Relaxed crystal structures

NaLi2VO4 (I-42m), relaxed in r2SCAN+rVV10:
{"group": "I-42m", "cell": {"a": 4.994, "c": 7.079}, "sites": [["Li", "4d", 0, 0.5, 0.25], ["Na", "2b", 0, 0, 0.5], ["V", "2a", 0, 0, 0], ["O", "8i", 0.2002, 0.2002, 0.1367]]}

Na2LiVO4 (Pc), relaxed in r2SCAN+rVV10:
{"group": "Pn", "cell": {"a": 6.999, "b": 5.624, "c": 5.216, "beta": 90}, "sites": [["Na", "2a", 0.75, 0.3295, 0.99], ["Na", "2a", 0.4936, 0.8225, 0.9885], ["Li", "2a", 0.2429, 0.3173, 1.0033], ["V", "2a", -0.0042, 0.8196, 0.0099], ["O", "2a", 0.0216, 0.1146, 0.9301], ["O", "2a", 0.1955, 0.6586, 0.9258], ["O", "2a", 0.9695, 0.7986, 0.3344], ["O", "2a", 0.7946, 0.708, 0.8686]]}

NaLi2VO4 (Pmn21), relaxed in r2SCAN+rVV10:
{"group": "Pmn2_1", "cell": {"a": 6.981, "b": 5.222, "c": 4.993}, "sites": [["Li", "4b", 0.2481, 0.3227, 0.985], ["Na", "2a", 0.5, 0.7898, 0.9698], ["V", "2a", 0, 0.8124, -0.004], ["O", "4b", 0.2009, 0.6716, 0.8678], ["O", "2a", 0, 0.1365, 0.9318], ["O", "2a", 0.5, 0.226, 0.8366]]}
